Crystal record: Na2SnH6 (Fm-3m)

This crystal was modelled from K2SiH6 (Fm-3m; itself a constructed crystal) by replacing Si by Sn, then replacing K by Na.

r2SCAN: meta-GGA DFT (our DFT code), gave the structure
HSE06: hybrid DFT (VASP), at the r2SCAN geometry
PBEsol: plane-wave DFT (our DFT code), relaxed for itself
LDA+SOC: plane-wave DFT (GPAW), at the r2SCAN geometry

Computing times, on virtual CPUs of a shared Intel Xeon server
Method | k-points | One run
r2SCAN (our DFT code) | 7×7×7 | 38 s on 1 CPU
r2SCAN (VASP) | 7×7×7 | not given
PBEsol (our DFT code) | 7×7×7 | 23 s on 1 CPU
LDA+SOC (GPAW) | 7×7×7 | not given
MGGAC (VASP) | 7×7×7 | not given
r2SCAN+SOC (our DFT code) | 7×7×7 | 52 s on 1 CPU
HSE06 (VASP) | 6×6×6 | not given
RPA@r2SCAN (VASP) | n/a | not given
One run is the wall time to compute the 9-atom cell from scratch, at fixed geometry with those k-points, plus any analysis of its bands, orbitals and charges, which differs between methods. HSE06 (VASP) takes its exact exchange from every second k-point along each axis. The RPA's time for a cell covers about twenty starts of its program, on the primitive cell and several k-meshes, which count as one run.

A machine-learned potential finds that this structure, once disturbed, distorts and gains at least 44 meV per atom.

The crystal is cubic (Fm-3m). Its primitive cell in extended XYZ format, in Å:
9
Lattice="0 3.8009 3.8009 3.8009 0 3.8009 3.8009 3.8009 0" pbc="T T T"
H 1.867 3.801 3.801
H 5.734 3.801 3.801
H 3.801 1.867 3.801
H 3.801 5.734 3.801
H 3.801 3.801 1.867
H 3.801 3.801 5.734
Sn 0 0 0
Na 1.9 1.9 1.9
Na 5.701 5.701 5.701

Sn has 6 H at 1.87 Å.

Property | Method and value
Band gap (eV) | r2SCAN gives 0.95, HSE06 gives 1.44, PBEsol gives 0.09, LDA+SOC gives 0.00
Formation energy (eV/atom) | r2SCAN gives 0.104, PBEsol gives 0.122
Volume per atom (Å³) | r2SCAN gives 12.20, PBEsol gives 11.79
Bulk modulus (GPa) | PBEsol gives 19
Harmonic-mean electron mass (m_e) | r2SCAN gives 0.332
Harmonic-mean hole mass (m_e) | r2SCAN gives 0.68
Shear modulus (GPa) | PBEsol gives 4
Highest TO phonon at Γ (cm⁻¹) | PBEsol gives 1505

In r2SCAN the gap is indirect; the valence edge is mainly H s.

At 0 K, PBEsol finds it unstable, with imaginary vibration at the zone centre (down to 440i cm⁻¹). In r2SCAN it is unstable against its elements. The RPA's numerical error is about 5 meV per atom in a crystal with a clear gap and 15 in one without, or at times three times that, so it doesn't resolve smaller differences. In RPA@r2SCAN (VASP), at the r2SCAN geometry, this crystal's formation energy from the elements is 0.115 eV/atom.